Relaxed structures: Fd-3m LaNi2(111) on Fm-3m Au(111)

1 cell of LaNi2(111) on 3 of Au(111), with [1-10] along [1-21]; the film is strained by −2.1% and −2.1% in the plane and +2.5% along its normal. The learned potential PET-MAD placed the film on the substrate, for up to three pairs of terminations. DFT then relaxed up to 6 Å on each side of the interface, with the rest of the substrate held and the rest of the film rigid, and the same atoms of each slab alone.

The interface (15 Au, 6 La and 12 Ni atoms), relaxed in r2SCAN+rVV10:
33
Lattice="0 5.0357 0 -4.361 -2.5178 0 0 0 38.4" pbc="T T F"
Au -4.359 -0.842 7.247
Au -2.906 1.676 7.247
Au -1.452 4.194 7.247
Au -2.907 -0.004 9.675
Au -1.454 2.514 9.675
Au 0 5.032 9.675
Au -2.907 -1.679 12.046
Au -1.454 0.839 12.046
Au 0 3.357 12.046
Au -1.456 -0.824 14.415
Au -2.88 1.667 14.419
Au -0.003 1.661 14.414
Au -2.981 -0.059 16.864
Au -4.261 2.454 16.857
Au -1.441 2.601 16.858
Ni -4.36 0.829 19.06
La -1.444 0.836 19.296
Ni -3.627 -0.44 21.055
Ni -3.622 2.097 21.059
Ni -1.462 3.352 21.057
La -1.456 0.821 22.54
Ni -2.909 3.341 23.192
La -4.359 0.828 23.704
Ni -4.359 -1.685 25.305
Ni -2.179 -0.43 25.302
Ni -2.173 2.09 25.305
La -4.355 0.832 26.881
Ni -1.447 0.831 27.408
La -2.9 3.35 27.998
Ni -0.72 -0.411 29.575
Ni -2.881 0.833 29.577
Ni -0.721 2.08 29.572
La -2.889 3.358 31.138

The strained slab of Fd-3m LaNi2(111) alone (6 La and 12 Ni atoms), relaxed in r2SCAN+rVV10:
18
Lattice="0 5.0357 0 -4.361 -2.5178 0 0 0 25.6" pbc="T T F"
La -1.46 0.825 6.682
Ni -0.007 3.334 6.89
Ni -3.62 -0.467 8.705
Ni -3.622 2.108 8.706
Ni -1.491 3.34 8.705
La -1.455 0.823 10.126
Ni -2.907 3.344 10.834
La -4.357 0.833 11.361
Ni -2.182 -0.436 12.943
Ni -0.002 0.827 12.947
Ni -2.177 2.084 12.947
La -4.359 0.826 14.523
Ni -1.451 0.825 15.05
La -2.903 3.344 15.639
Ni -0.724 -0.417 17.217
Ni -2.884 0.827 17.218
Ni -0.724 2.074 17.213
La -2.893 3.352 18.78

The interface (15 Au, 6 La and 12 Ni atoms), relaxed in r2SCAN+rVV10:
33
Lattice="0 5.0357 0 -4.361 -2.5178 0 0 0 38.4" pbc="T T F"
Au -4.359 -0.842 7.009
Au -2.906 1.676 7.009
Au -1.452 4.194 7.009
Au -2.907 -0.004 9.437
Au -1.454 2.514 9.437
Au 0 5.032 9.437
Au -2.907 -1.679 11.808
Au -1.454 0.839 11.808
Au 0 3.357 11.808
Au -4.329 -0.85 14.161
Au -1.461 -0.831 14.167
Au -2.911 1.681 14.179
Au -1.376 2.499 16.536
Au -0.059 -0.007 16.649
Au -2.911 0.074 16.713
La -2.73 3.152 19.12
Ni -2.659 0.585 21.033
Ni -0.476 1.839 21.043
Ni -0.479 4.353 21.041
La -2.641 3.086 22.439
Ni -4.095 0.571 23.147
La -1.185 0.572 23.713
Ni -3.366 -0.698 25.267
Ni -3.371 1.818 25.264
Ni -1.191 3.08 25.267
La -1.185 0.56 26.859
Ni -2.64 3.076 27.353
La -4.092 0.559 28.037
Ni -4.056 -1.959 29.485
Ni -1.935 -0.732 29.49
Ni -1.935 1.852 29.489
Ni -1.179 0.563 31.301
La -4.105 0.567 31.389

The strained slab of Fd-3m LaNi2(111) alone (6 La and 12 Ni atoms), relaxed in r2SCAN+rVV10:
18
Lattice="0 5.0357 0 -4.361 -2.5178 0 0 0 25.6" pbc="T T F"
La -3.057 -1.439 6.77
Ni -2.725 0.658 8.39
Ni -0.567 1.92 8.39
Ni -0.543 4.403 8.399
La -2.65 3.083 9.938
Ni -4.1 0.566 10.544
La -1.183 0.566 11.116
Ni -3.365 -0.689 12.678
Ni -3.371 1.827 12.675
Ni -1.19 3.089 12.679
La -1.184 0.569 14.271
Ni -2.639 3.084 14.764
La -4.091 0.567 15.448
Ni -4.055 -1.95 16.897
Ni -1.934 -0.723 16.901
Ni -1.934 1.86 16.9
Ni -1.178 0.572 18.712
La -4.104 0.575 18.8
